Relaxed structures: Fm-3m AcH2(111) on P21/c Ba2Bi2O5(10-1)

4 cells of AcH2(111) on 1 of Ba2Bi2O5(10-1), with [1-21] along [010]; the film is strained by +4.4% and +3.3% in the plane and −1.4% along its normal. The learned potential PET-MAD placed the film on the substrate, for up to three pairs of terminations. DFT then relaxed up to 6 Å on each side of the interface, with the rest of the substrate held and the rest of the film rigid, and the same atoms of each slab alone.

The interface (16 Ac, 16 Ba, 16 Bi, 32 H and 40 O atoms), relaxed in r2SCAN+rVV10:
120
Lattice="7.5427 0 0 0 8.6203 0 0 0 46.08" pbc="T T F"
Ba 0.66 6.762 6.723
O 1.459 0.677 6.84
Bi 2.479 2.457 6.952
O 2.978 6.426 7.241
O 0.318 3.999 7.342
O 4.264 1.748 7.816
Bi 4.588 5.367 7.877
Ba 6.76 1.452 8.075
O 5.864 7.023 8.058
Ba 3.182 8.35 9.038
O 1.994 2.577 9.086
Bi 0.833 4.322 9.386
O 0.628 8.157 9.547
O 3.927 5.553 9.876
O 6.839 3.179 10.188
Bi 6.623 7.065 10.362
O 5.502 0.195 10.642
Ba 4.309 2.9 10.616
Ba 0.582 1.342 11.721
O 1.77 4.078 11.681
Bi 2.849 5.858 11.953
O 3.107 1.109 12.105
O 0 7.272 12.44
O 4.436 4.816 12.775
Bi 4.694 0.066 12.926
O 5.773 1.847 13.199
Ba 6.961 4.582 13.158
O 2.001 5.739 14.221
Ba 3.19 3.003 14.261
Bi 0.923 7.52 14.493
O 0.665 2.77 14.645
O 3.771 0.313 14.98
O 6.878 6.477 15.315
Bi 6.62 1.727 15.466
O 5.541 3.508 15.738
Ba 4.353 6.244 15.698
Ba 0.582 4.665 16.801
O 1.77 7.401 16.761
Bi 2.849 0.561 17.033
O 3.107 4.432 17.185
O 0 1.975 17.52
O 4.436 8.138 17.854
Bi 4.694 3.389 18.006
Ba 6.961 7.905 18.238
O 5.773 5.169 18.278
O 2.001 0.442 19.3
Ba 3.19 6.326 19.341
Bi 0.923 2.222 19.573
O 0.665 6.093 19.724
O 3.771 3.636 20.059
O 6.878 1.179 20.394
Bi 6.62 5.05 20.546
O 5.509 6.79 20.754
Ba 4.338 1.018 20.883
Ba 0.648 7.913 21.753
O 1.704 2.274 21.931
Bi 2.845 4.041 22.106
O 7.406 5.36 22.761
O 3.068 8.178 22.789
O 6.064 0.142 22.908
O 4.392 2.975 23.024
Ba 6.895 2.567 23.174
Bi 4.848 7.152 23.295
O 2.192 4.11 24.281
Ba 2.551 1.385 24.733
Bi 0.769 5.543 24.84
Ba 4.613 4.325 25.415
O 7.204 3.909 25.533
Bi 5.133 7.926 26.203
O 2.998 3.408 27.041
O 1.447 1.113 27.241
O 1.391 5.825 27.333
Ac 0.513 3.426 27.836
H 5.405 3.663 27.948
Ac 0.372 7.867 28.289
Ac 3.722 1.601 28.418
Ac 3.6 5.613 28.463
H 6.486 1.478 29.073
H 6.364 5.799 29.143
H 2.752 7.919 29.104
H 2.659 3.619 29.445
H 1.695 1.419 30.154
H 1.701 5.959 30.178
H 5.156 8.005 30.238
H 0.096 3.644 30.888
H 0.216 7.962 30.917
H 4.015 1.634 31.026
H 3.997 5.68 31.017
Ac 6.465 1.412 31.603
Ac 6.458 5.877 31.608
Ac 2.715 7.965 31.613
Ac 2.543 3.63 31.766
H 1.41 1.49 32.556
H 5.182 3.645 32.556
H 1.41 5.8 32.556
H 5.182 7.956 32.556
H 6.454 1.494 34.298
H 2.683 3.649 34.298
H 6.454 5.804 34.298
H 2.683 7.959 34.298
Ac 1.418 1.496 35.043
Ac 5.189 3.651 35.043
Ac 1.418 5.806 35.043
Ac 5.189 7.961 35.043
H 3.926 1.496 35.906
H 0.154 3.651 35.906
H 3.926 5.806 35.906
H 0.154 7.961 35.906
H 1.414 1.504 37.629
H 5.185 3.659 37.629
H 1.414 5.814 37.629
H 5.185 7.97 37.629
Ac 3.926 1.503 38.399
Ac 0.155 3.658 38.399
Ac 3.926 5.813 38.399
Ac 0.155 7.968 38.399
H 6.437 1.502 39.108
H 2.666 3.657 39.108
H 6.437 5.812 39.108
H 2.666 7.968 39.108

The strained slab of Fm-3m AcH2(111) alone (16 Ac and 32 H atoms), relaxed in r2SCAN+rVV10:
48
Lattice="7.5427 0 0 0 8.6203 0 0 0 25.6" pbc="T T F"
H 1.276 1.991 7.009
H 5.047 4.147 7.011
H 1.276 6.302 7.008
H 5.047 8.457 7.008
Ac 3.792 1.991 7.847
Ac 0.021 4.146 7.847
Ac 3.792 6.301 7.847
Ac 0.02 8.456 7.847
H 6.288 1.991 8.53
H 2.517 4.146 8.53
H 6.288 6.301 8.53
H 2.517 8.456 8.53
H 3.754 1.991 10.292
H 7.525 4.146 10.292
H 3.754 6.301 10.292
H 7.525 8.456 10.292
Ac 6.255 1.991 11.119
Ac 2.483 4.146 11.119
Ac 6.255 6.301 11.119
Ac 2.483 8.456 11.119
H 1.229 1.989 11.938
H 5 4.144 11.938
H 1.229 6.299 11.938
H 5 8.454 11.938
H 6.273 1.993 13.68
H 2.502 4.148 13.68
H 6.273 6.303 13.68
H 2.502 8.458 13.68
Ac 1.237 1.995 14.425
Ac 5.008 4.15 14.425
Ac 1.237 6.305 14.425
Ac 5.008 8.46 14.425
H 3.744 1.995 15.288
H 7.516 4.15 15.288
H 3.744 6.305 15.288
H 7.516 8.46 15.288
H 1.233 2.003 17.011
H 5.004 4.158 17.011
H 1.233 6.313 17.011
H 5.004 8.468 17.011
Ac 3.745 2.002 17.781
Ac 7.516 4.157 17.781
Ac 3.745 6.312 17.781
Ac 7.516 8.467 17.781
H 6.256 2.001 18.491
H 2.485 4.156 18.491
H 6.256 6.311 18.491
H 2.485 8.466 18.491
